Relaxed structures: P-3m1 TiS2(0001) on Fm-3m GeTe(100)

5 cells of TiS2(0001) on 3 of GeTe(100), with [1-100] along [001]; the film is strained by +4.5% and +0.6% in the plane and −1.7% along its normal. The learned potential PET-MAD placed the film on the substrate, for up to three pairs of terminations. DFT then relaxed up to 6 Å on each side of the interface, with the rest of the substrate held and the rest of the film rigid, and the same atoms of each slab alone.

The interface (24 Ge, 40 S, 24 Te and 20 Ti atoms), relaxed in r2SCAN+rVV10:
108
Lattice="4.2036 4.2036 0 -8.4071 4.2036 0 0 0 57.6" pbc="T T F"
Te -4.203 4.084 7.031
Te 0.001 4.084 7.031
Te -4.203 8.287 7.031
Ge -2.101 2.268 7.203
Ge 2.103 2.268 7.203
Ge -2.101 6.472 7.203
Ge -0.004 0.091 9.865
Ge -4.208 4.295 9.865
Ge -0.004 4.295 9.865
Te -2.101 2.001 9.985
Te -6.305 6.205 9.985
Te -2.101 6.205 9.985
Te 0 0 13.008
Ge -2.102 2.102 13.008
Ge 2.102 2.102 13.008
Te -4.204 4.204 13.008
Te 0 4.204 13.008
Ge -2.102 6.305 13.008
Ge 0 0 15.98
Te -2.102 2.102 15.98
Te 2.102 2.102 15.98
Ge -4.204 4.204 15.98
Ge 0 4.204 15.98
Te -2.102 6.305 15.98
Te 0 0 18.952
Ge -2.102 2.102 18.952
Ge 2.102 2.102 18.952
Te -4.204 4.204 18.952
Te 0 4.204 18.952
Ge -2.102 6.305 18.952
Ge 0 0 21.925
Te -2.102 2.102 21.925
Te 2.102 2.102 21.925
Ge -4.204 4.204 21.925
Ge 0 4.204 21.925
Te -2.102 6.305 21.925
Te -4.204 4.208 24.885
Te -0.013 4.166 24.873
Ge -2.362 2.05 25.035
Te -8.381 4.2 24.956
Ge 1.971 2.075 25.094
Ge -2.195 6.239 25.08
Te -2.214 2.149 27.792
Ge 3.895 4.337 27.773
Te -2.076 6.472 27.846
Te 2.12 2.186 27.854
Ge -4.123 4.676 28.31
Ge -0.077 4.74 28.636
S -7.072 4.185 30.899
S -3.716 4.985 30.851
S -0.261 5.768 30.903
S -1.125 2.45 30.968
S 2.196 3.346 30.963
Ti -5.178 3.637 32.297
Ti -1.698 4.35 32.334
Ti -4.258 6.992 32.297
Ti 0.811 1.923 32.361
Ti 1.707 5.251 32.402
S -3.182 3.017 33.64
S -2.298 6.355 33.613
S -0.591 0.465 33.737
S 0.21 3.855 33.724
S -5.64 5.519 33.68
S -1.2 2.419 36.602
S 2.163 3.26 36.602
S -7.085 4.1 36.602
S -3.722 4.941 36.602
S -0.359 5.782 36.602
Ti 0.753 1.85 37.974
Ti -5.132 3.532 37.974
Ti -1.769 4.372 37.974
Ti 1.594 5.213 37.974
Ti -4.291 6.894 37.974
S -0.659 0.44 39.343
S -3.181 2.962 39.343
S 0.182 3.803 39.343
S -5.703 5.484 39.343
S -2.34 6.325 39.343
S -1.2 2.419 42.231
S 2.163 3.26 42.231
S -7.085 4.1 42.231
S -3.722 4.941 42.231
S -0.359 5.782 42.231
Ti 0.753 1.85 43.603
Ti -5.132 3.532 43.603
Ti -1.769 4.372 43.603
Ti 1.594 5.213 43.603
Ti -4.291 6.894 43.603
S -0.659 0.44 44.972
S -3.181 2.962 44.972
S 0.182 3.803 44.972
S -5.703 5.484 44.972
S -2.34 6.325 44.972
S -1.244 2.381 47.856
S 2.119 3.221 47.856
S -7.129 4.062 47.856
S -3.766 4.903 47.856
S -0.403 5.743 47.856
Ti 0.707 1.803 49.221
Ti -5.178 3.485 49.221
Ti -1.815 4.326 49.221
Ti 1.547 5.166 49.221
Ti -4.338 6.848 49.221
S -0.704 0.401 50.589
S -3.226 2.923 50.589
S 0.137 3.764 50.589
S -5.748 5.445 50.589
S -2.385 6.286 50.589

The strained slab of P-3m1 TiS2(0001) alone (40 S and 20 Ti atoms), relaxed in r2SCAN+rVV10:
60
Lattice="4.2036 4.2036 0 -8.4071 4.2036 0 0 0 33.6" pbc="T T F"
S -1.137 2.471 6.994
S 2.225 3.309 6.993
S -7.023 4.153 6.994
S -3.661 4.993 6.993
S -0.297 5.835 6.993
Ti 0.821 1.882 8.371
Ti -5.065 3.562 8.365
Ti -1.706 4.398 8.359
Ti 1.657 5.242 8.36
Ti -4.221 6.93 8.363
S -0.597 0.491 9.733
S -3.119 3.014 9.732
S 0.245 3.856 9.732
S -5.639 5.537 9.733
S -2.277 6.376 9.731
S -1.173 2.43 12.62
S 2.19 3.271 12.62
S -7.058 4.112 12.62
S -3.696 4.952 12.62
S -0.333 5.793 12.62
Ti 0.779 1.861 13.991
Ti -5.106 3.543 13.991
Ti -1.743 4.384 13.991
Ti 1.62 5.224 13.991
Ti -4.265 6.906 13.991
S -0.633 0.452 15.36
S -3.155 2.974 15.36
S 0.208 3.814 15.36
S -5.677 5.496 15.36
S -2.314 6.337 15.36
S -1.173 2.43 18.249
S 2.19 3.271 18.249
S -7.058 4.112 18.249
S -3.696 4.952 18.249
S -0.333 5.793 18.249
Ti 0.779 1.861 19.62
Ti -5.106 3.543 19.62
Ti -1.743 4.384 19.62
Ti 1.62 5.224 19.62
Ti -4.265 6.906 19.62
S -0.633 0.452 20.989
S -3.155 2.974 20.989
S 0.208 3.814 20.989
S -5.677 5.496 20.989
S -2.314 6.337 20.989
S -1.218 2.392 23.873
S 2.145 3.233 23.873
S -7.103 4.073 23.873
S -3.74 4.914 23.873
S -0.377 5.755 23.873
Ti 0.733 1.815 25.239
Ti -5.152 3.496 25.239
Ti -1.789 4.337 25.239
Ti 1.574 5.178 25.239
Ti -4.311 6.859 25.239
S -0.678 0.412 26.607
S -3.2 2.935 26.607
S 0.163 3.775 26.607
S -5.722 5.457 26.607
S -2.359 6.297 26.607
